Relaxed structures from a DFT study of a free-standing 0.23 nm thick (111) film of TiAl (P4/mmm); indices of the four-atom cell, 1 atomic layer

They can include metastable forms, forms that only their symmetry keeps from distorting, and reference structures, such as a clean host or a free molecule. Many lattices were held, and may come from another functional.

A film (1 Al and 1 Ti atoms), relaxed in PBEsol:
2
Lattice="2.8119 0 0 0 4.9412 0 0 0 15" pbc="T T F"
Ti 1.42 4.077 7.379
Al 0.013 1.606 7.48

A film (1 Al and 1 Ti atoms), relaxed in r2SCAN:
2
Lattice="2.8119 0 0 0 4.9412 0 0 0 15" pbc="T T F"
Al 0 1.6 7.5
Ti 1.406 4.071 7.5

A film (1 Al and 1 Ti atoms, net moment 2 μB), relaxed in r2SCAN:
2
Lattice="2.8119 0 0 0 4.9412 0 0 0 15" pbc="T T F"
Al 0 1.6 7.5
Ti 1.406 4.071 7.5
